Relaxed structures from a DFT study of the reaction NH3(g) + H* → NH2* + H2(g) (exchange with a surface group; the molecule's H atom bonds to the surface group's H atom, and the rest of the molecule stays on the surface) at a surface Al atom on otherwise clean AlN(10-10)

They can include metastable forms and reference structures, such as a clean host or a free molecule. Learned potentials proposed many of the starting structures, and made any amorphous part.

A slab (Al48H21N49), relaxed in r2SCAN+rVV10 with the first 48 atoms held:
118
Lattice="12.4152 0 0 0 9.9456 0 0 0 22.5" pbc="T T F"
H 0 4.48 6
H 3.104 4.48 6
H 6.208 4.48 6
H 9.311 4.48 6
H 0 9.453 6
H 3.104 9.453 6
H 6.208 9.453 6
H 9.311 9.453 6
H 0 2.213 6.542
H 3.104 2.213 6.542
H 6.208 2.213 6.542
H 9.311 2.213 6.542
H 0 7.186 6.542
H 3.104 7.186 6.542
H 6.208 7.186 6.542
H 9.311 7.186 6.542
Al 0 0 7.501
Al 3.104 0 7.501
Al 6.208 0 7.501
Al 9.311 0 7.501
N 0 1.898 7.501
N 3.104 1.898 7.501
N 6.208 1.898 7.501
N 9.311 1.898 7.501
Al 0 4.973 7.501
Al 3.104 4.973 7.501
Al 6.208 4.973 7.501
Al 9.311 4.973 7.501
N 0 6.871 7.501
N 3.104 6.871 7.501
N 6.208 6.871 7.501
N 9.311 6.871 7.501
Al 1.552 2.486 8.397
Al 4.656 2.486 8.397
Al 7.76 2.486 8.397
Al 10.863 2.486 8.397
N 1.552 4.385 8.397
N 4.656 4.385 8.397
N 7.76 4.385 8.397
N 10.863 4.385 8.397
Al 1.552 7.459 8.397
Al 4.656 7.459 8.397
Al 7.76 7.459 8.397
Al 10.863 7.459 8.397
N 1.552 9.357 8.397
N 4.656 9.357 8.397
N 7.76 9.357 8.397
N 10.863 9.357 8.397
N 1.559 1.882 10.181
N 4.662 1.877 10.173
N 7.753 1.881 10.177
N 10.856 1.881 10.184
Al 1.552 4.932 10.195
Al 4.658 4.938 10.186
Al 7.76 4.928 10.195
Al 10.861 4.932 10.201
N 1.553 6.844 10.178
N 4.653 6.848 10.176
N 7.759 6.842 10.175
N 10.865 6.846 10.177
Al 1.551 9.919 10.195
Al 4.658 9.92 10.193
Al 7.761 9.923 10.19
Al 10.861 9.917 10.196
Al 0.001 2.48 11.046
Al -0.001 7.455 11.043
Al 3.101 7.464 11.034
Al 6.21 7.458 11.031
Al 9.312 7.451 11.041
Al 3.127 2.467 11.07
Al 6.205 2.469 11.092
Al 9.29 2.479 11.074
N 0.003 4.366 11.095
N 3.116 4.362 11.09
N 6.195 4.364 11.086
N 9.308 4.367 11.093
N 3.103 9.343 11.084
N 6.214 9.337 11.079
N 9.308 9.337 11.087
N 12.414 9.34 11.089
N 0.004 1.857 12.884
N 3.117 1.875 12.884
N 6.21 1.88 12.881
N 9.295 1.862 12.895
Al 3.065 4.925 12.904
Al 6.26 4.913 12.902
N 0.002 6.826 12.881
N 3.106 6.82 12.877
N 6.2 6.817 12.868
N 9.313 6.824 12.873
Al 6.214 9.932 12.929
Al 9.312 9.909 12.946
Al 9.297 4.914 12.966
Al 12.412 4.924 12.968
Al 3.099 9.926 12.953
Al 12.413 9.903 12.961
Al 1.564 2.588 13.525
Al 10.855 2.593 13.507
Al 7.757 7.55 13.512
Al 1.553 7.574 13.517
Al 4.658 7.602 13.469
Al 10.861 7.567 13.517
Al 7.744 2.559 13.729
N 1.559 4.345 13.739
N 4.656 4.34 13.72
N 10.861 4.342 13.737
N 7.751 4.36 13.746
N 1.554 9.319 13.725
N 4.663 9.335 13.696
N 7.756 9.302 13.741
N 10.858 9.316 13.733
Al 4.669 2.418 13.819
H 4.659 4.615 14.703
H 7.732 0.643 15.211
H 4.718 2.107 15.401
N 7.64 1.648 15.48
H 6.704 1.775 15.872
H 8.322 1.886 16.191

A slab (Al48H21N49), relaxed in r2SCAN+rVV10 with the first 48 atoms held:
118
Lattice="12.4152 0 0 0 9.9456 0 0 0 22.5" pbc="T T F"
H 0 4.48 6
H 3.104 4.48 6
H 6.208 4.48 6
H 9.311 4.48 6
H 0 9.453 6
H 3.104 9.453 6
H 6.208 9.453 6
H 9.311 9.453 6
H 0 2.213 6.542
H 3.104 2.213 6.542
H 6.208 2.213 6.542
H 9.311 2.213 6.542
H 0 7.186 6.542
H 3.104 7.186 6.542
H 6.208 7.186 6.542
H 9.311 7.186 6.542
Al 0 0 7.501
Al 3.104 0 7.501
Al 6.208 0 7.501
Al 9.311 0 7.501
N 0 1.898 7.501
N 3.104 1.898 7.501
N 6.208 1.898 7.501
N 9.311 1.898 7.501
Al 0 4.973 7.501
Al 3.104 4.973 7.501
Al 6.208 4.973 7.501
Al 9.311 4.973 7.501
N 0 6.871 7.501
N 3.104 6.871 7.501
N 6.208 6.871 7.501
N 9.311 6.871 7.501
Al 1.552 2.486 8.397
Al 4.656 2.486 8.397
Al 7.76 2.486 8.397
Al 10.863 2.486 8.397
N 1.552 4.385 8.397
N 4.656 4.385 8.397
N 7.76 4.385 8.397
N 10.863 4.385 8.397
Al 1.552 7.459 8.397
Al 4.656 7.459 8.397
Al 7.76 7.459 8.397
Al 10.863 7.459 8.397
N 1.552 9.357 8.397
N 4.656 9.357 8.397
N 7.76 9.357 8.397
N 10.863 9.357 8.397
N 1.557 1.881 10.18
N 4.656 1.873 10.17
N 7.754 1.882 10.179
N 10.863 1.879 10.183
Al 1.554 4.935 10.195
Al 4.656 4.942 10.185
Al 7.757 4.937 10.195
Al 10.863 4.935 10.201
N 1.558 6.846 10.18
N 4.655 6.847 10.175
N 7.753 6.846 10.182
N 10.863 6.845 10.177
Al 1.552 9.916 10.194
Al 4.656 9.913 10.194
Al 7.759 9.916 10.194
Al 10.863 9.912 10.198
Al 0.007 2.48 11.049
Al 9.306 2.48 11.048
Al 0.001 7.454 11.039
Al 9.31 7.454 11.039
Al 3.123 2.466 11.071
Al 6.188 2.466 11.07
N 0.004 4.366 11.096
N 3.117 4.361 11.089
N 6.196 4.361 11.089
N 9.306 4.366 11.097
Al 3.116 7.463 11.057
Al 6.195 7.462 11.057
N -0.001 9.34 11.088
N 3.099 9.342 11.076
N 6.213 9.342 11.077
N 9.311 9.34 11.089
N 0.004 1.858 12.888
N 3.115 1.87 12.875
N 6.197 1.871 12.875
N 9.308 1.86 12.888
Al 3.065 4.933 12.901
Al 6.247 4.933 12.9
N 3.113 6.822 12.882
N 6.198 6.822 12.882
N 9.313 6.824 12.875
N 12.413 6.824 12.876
Al 3.113 9.913 12.942
Al 6.199 9.914 12.942
Al 0.002 4.924 12.969
Al 9.311 4.924 12.97
Al 0.002 9.902 12.961
Al 9.309 9.904 12.961
Al 1.571 2.584 13.526
Al 7.74 2.585 13.525
Al 10.864 2.595 13.523
Al 1.555 7.574 13.489
Al 7.755 7.575 13.487
Al 10.863 7.571 13.514
N 1.562 4.342 13.748
N 4.656 4.329 13.713
N 7.749 4.343 13.748
N 10.864 4.344 13.741
Al 4.656 7.557 13.656
N 1.557 9.317 13.725
N 4.656 9.333 13.686
N 7.754 9.317 13.725
N 10.863 9.319 13.73
Al 4.655 2.4 13.836
H 4.658 4.572 14.702
H 4.655 2.12 15.414
N 4.654 7.085 15.625
H 3.844 6.581 15.973
H 5.478 6.605 15.976
H 4.641 8.023 16.028

A slab (Al48H19N49), relaxed in r2SCAN+rVV10 with the first 48 atoms held:
116
Lattice="12.4152 0 0 0 9.9456 0 0 0 22.5" pbc="T T F"
H 0 4.48 6
H 3.104 4.48 6
H 6.208 4.48 6
H 9.311 4.48 6
H 0 9.453 6
H 3.104 9.453 6
H 6.208 9.453 6
H 9.311 9.453 6
H 0 2.213 6.542
H 3.104 2.213 6.542
H 6.208 2.213 6.542
H 9.311 2.213 6.542
H 0 7.186 6.542
H 3.104 7.186 6.542
H 6.208 7.186 6.542
H 9.311 7.186 6.542
Al 0 0 7.501
Al 3.104 0 7.501
Al 6.208 0 7.501
Al 9.311 0 7.501
N 0 1.898 7.501
N 3.104 1.898 7.501
N 6.208 1.898 7.501
N 9.311 1.898 7.501
Al 0 4.973 7.501
Al 3.104 4.973 7.501
Al 6.208 4.973 7.501
Al 9.311 4.973 7.501
N 0 6.871 7.501
N 3.104 6.871 7.501
N 6.208 6.871 7.501
N 9.311 6.871 7.501
Al 1.552 2.486 8.397
Al 4.656 2.486 8.397
Al 7.76 2.486 8.397
Al 10.863 2.486 8.397
N 1.552 4.385 8.397
N 4.656 4.385 8.397
N 7.76 4.385 8.397
N 10.863 4.385 8.397
Al 1.552 7.459 8.397
Al 4.656 7.459 8.397
Al 7.76 7.459 8.397
Al 10.863 7.459 8.397
N 1.552 9.357 8.397
N 4.656 9.357 8.397
N 7.76 9.357 8.397
N 10.863 9.357 8.397
N 1.557 1.882 10.179
N 4.656 1.874 10.166
N 7.754 1.882 10.179
N 10.864 1.879 10.185
Al 1.552 4.932 10.196
Al 4.656 4.941 10.185
Al 7.76 4.931 10.196
Al 10.864 4.934 10.201
N 1.552 6.843 10.179
N 4.656 6.849 10.178
N 7.759 6.843 10.179
N 10.863 6.846 10.18
Al 1.551 9.919 10.195
Al 4.656 9.916 10.193
Al 7.76 9.918 10.195
Al 10.864 9.913 10.198
Al 0 7.455 11.047
Al 3.101 7.461 11.036
Al 6.211 7.461 11.036
Al 9.312 7.455 11.047
Al 0.007 2.48 11.056
Al 3.122 2.468 11.068
Al 6.189 2.468 11.068
Al 9.305 2.479 11.056
N 0.004 4.366 11.095
N 3.118 4.364 11.089
N 6.194 4.364 11.089
N 9.308 4.366 11.095
N 0.001 9.34 11.088
N 3.102 9.339 11.081
N 6.209 9.339 11.081
N 9.311 9.34 11.088
N 0.009 1.858 12.896
N 3.122 1.874 12.862
N 6.189 1.875 12.864
N 9.304 1.858 12.895
Al 3.065 4.919 12.908
Al 6.246 4.919 12.908
N 0.004 6.821 12.883
N 3.108 6.816 12.88
N 6.203 6.816 12.88
N 9.308 6.822 12.883
Al 3.098 9.929 12.947
Al 6.212 9.929 12.948
Al 0.003 4.918 12.97
Al 9.309 4.919 12.969
Al 0.001 9.902 12.961
Al 9.31 9.902 12.961
Al 7.731 2.576 13.547
Al 10.864 2.591 13.533
Al 1.555 7.571 13.52
Al 4.655 7.604 13.476
Al 7.757 7.571 13.519
Al 10.863 7.563 13.524
Al 1.582 2.575 13.551
N 1.561 4.337 13.739
N 4.656 4.335 13.732
N 7.751 4.338 13.739
N 10.863 4.341 13.736
N 1.557 9.317 13.72
N 4.655 9.337 13.703
N 7.755 9.317 13.72
N 10.863 9.312 13.724
Al 4.654 2.416 13.842
H 4.653 4.622 14.712
N 4.631 2.011 15.591
H 4.633 1.055 15.913
H 4.682 2.641 16.375
